Relaxed crystal structures

NaCa3VN4 (P-1), relaxed in r2SCAN:
{"group": "P-1", "cell": {"a": 5.807, "b": 6.069, "c": 8.386, "alpha": 75.48, "beta": 82.28, "gamma": 69.27}, "sites": [["Ca", "2i", 0.2248, 0.4415, 0.3258], ["Ca", "2i", 0.2409, 0.9573, 0.1045], ["Ca", "2i", 0.2704, 0.7813, 0.5443], ["Na", "2i", 0.2687, 0.513, 0.9334], ["V", "2i", 0.2706, 0.1668, 0.7349], ["N", "2i", 0.0343, 0.2756, 0.8863], ["N", "2i", 0.101, 0.191, 0.559], ["N", "2i", 0.4571, 0.8579, 0.8248], ["N", "2i", 0.4741, 0.3511, 0.6869]]}
